Relaxed structures: R-3m Bi2Te3(0001) on Pnma Sb2Se3(101)

8 cells of Bi2Te3(0001) on 2 of Sb2Se3(101), with [10-10] along [010]; the film is strained by +4.9% and −4.9% in the plane and +0.3% along its normal. The learned potential PET-MAD placed the film on the substrate, for up to three pairs of terminations. DFT then relaxed up to 6 Å on each side of the interface, with the rest of the substrate held and the rest of the film rigid, and the same atoms of each slab alone.

The strained slab of R-3m Bi2Te3(0001) alone (48 Bi and 72 Te atoms), relaxed in r2SCAN+rVV10:
120
Lattice="7.983 0 0 0 16.7098 0 0 0 43.2" pbc="T T F"
Te 2.92 1.133 7.289
Te 6.912 3.221 7.289
Te 2.921 5.31 7.289
Te 6.912 7.399 7.29
Te 2.921 9.486 7.289
Te 6.912 11.576 7.289
Te 2.92 13.664 7.29
Te 6.912 15.754 7.29
Bi 5.513 1.133 8.99
Bi 1.522 3.221 8.99
Bi 5.514 5.309 8.99
Bi 1.522 7.399 8.99
Bi 5.514 9.487 8.99
Bi 1.522 11.575 8.99
Bi 5.514 13.665 8.99
Bi 1.522 15.754 8.99
Te 0.082 1.131 11.037
Te 4.074 3.22 11.036
Te 0.082 5.309 11.036
Te 4.074 7.398 11.036
Te 0.082 9.486 11.037
Te 4.074 11.575 11.037
Te 0.082 13.664 11.037
Te 4.074 15.753 11.036
Bi 2.606 1.131 13.081
Bi 6.597 3.22 13.081
Bi 2.606 5.309 13.081
Bi 6.597 7.397 13.081
Bi 2.606 9.486 13.081
Bi 6.597 11.575 13.081
Bi 2.606 13.663 13.081
Bi 6.597 15.752 13.081
Te 5.215 1.131 14.796
Te 1.224 3.22 14.796
Te 5.215 5.309 14.796
Te 1.224 7.397 14.796
Te 5.215 9.486 14.796
Te 1.224 11.575 14.796
Te 5.215 13.663 14.796
Te 1.224 15.752 14.796
Te 0.098 1.133 17.843
Te 4.089 3.222 17.843
Te 0.098 5.311 17.843
Te 4.089 7.399 17.843
Te 0.098 9.488 17.843
Te 4.089 11.577 17.843
Te 0.098 13.666 17.843
Te 4.089 15.754 17.843
Bi 2.706 1.132 19.557
Bi 6.698 3.22 19.557
Bi 2.706 5.309 19.557
Bi 6.698 7.398 19.557
Bi 2.706 9.487 19.557
Bi 6.698 11.575 19.557
Bi 2.706 13.664 19.557
Bi 6.698 15.753 19.557
Te 5.319 1.132 21.601
Te 1.327 3.22 21.601
Te 5.319 5.309 21.601
Te 1.327 7.398 21.601
Te 5.319 9.487 21.601
Te 1.327 11.575 21.601
Te 5.319 13.664 21.601
Te 1.327 15.753 21.601
Bi 7.928 1.131 23.644
Bi 3.936 3.22 23.644
Bi 7.928 5.309 23.644
Bi 3.936 7.397 23.644
Bi 7.928 9.486 23.644
Bi 3.936 11.575 23.644
Bi 7.928 13.663 23.644
Bi 3.936 15.752 23.644
Te 2.554 1.131 25.359
Te 6.546 3.22 25.359
Te 2.554 5.309 25.359
Te 6.546 7.397 25.359
Te 2.554 9.486 25.359
Te 6.546 11.575 25.359
Te 2.554 13.663 25.359
Te 6.546 15.752 25.359
Te 5.42 1.133 28.406
Te 1.428 3.222 28.406
Te 5.42 5.311 28.406
Te 1.428 7.399 28.406
Te 5.42 9.488 28.406
Te 1.428 11.577 28.406
Te 5.42 13.666 28.406
Te 1.428 15.754 28.406
Bi 0.045 1.132 30.12
Bi 4.037 3.22 30.12
Bi 0.045 5.309 30.12
Bi 4.037 7.398 30.12
Bi 0.045 9.487 30.12
Bi 4.037 11.575 30.12
Bi 0.045 13.664 30.12
Bi 4.037 15.753 30.12
Te 2.57 1.134 32.154
Te 6.562 3.223 32.154
Te 2.57 5.311 32.154
Te 6.562 7.4 32.154
Te 2.57 9.489 32.154
Te 6.562 11.578 32.154
Te 2.57 13.666 32.154
Te 6.562 15.755 32.154
Bi 5.122 1.134 34.213
Bi 1.131 3.223 34.213
Bi 5.122 5.312 34.213
Bi 1.131 7.4 34.213
Bi 5.122 9.489 34.213
Bi 1.131 11.578 34.213
Bi 5.122 13.667 34.213
Bi 1.131 15.755 34.213
Te 7.708 1.135 35.915
Te 3.716 3.223 35.915
Te 7.708 5.312 35.915
Te 3.716 7.401 35.915
Te 7.708 9.489 35.915
Te 3.716 11.578 35.915
Te 7.708 13.667 35.915
Te 3.716 15.756 35.915
